Relaxed crystal structures

Y2Zr2N3 (C2/m), relaxed in r2SCAN:
{"group": "C2/m", "cell": {"a": 11.57, "b": 6.715, "c": 5.829, "beta": 109.01}, "sites": [["Y", "2a", 0, 0, 0], ["Y", "2b", 0, 0.5, 0], ["Y", "4e", 0.25, 0.25, 0], ["Zr", "4h", 0, 0.2695, 0.5], ["Zr", "4i", 0.2526, 0, 0.4844], ["N", "4i", 0.3781, 0, 0.269], ["N", "8j", 0.1282, 0.2475, 0.2739]]}

ScZr2N (P63/mmc), relaxed in PBEsol:
{"group": "P6_3/mmc", "cell": {"a": 3.243, "c": 15.669}, "sites": [["Zr", "4f", "1/3", "2/3", 0.5808], ["Sc", "2c", "1/3", "2/3", 0.25], ["N", "2a", 0, 0, 0]]}
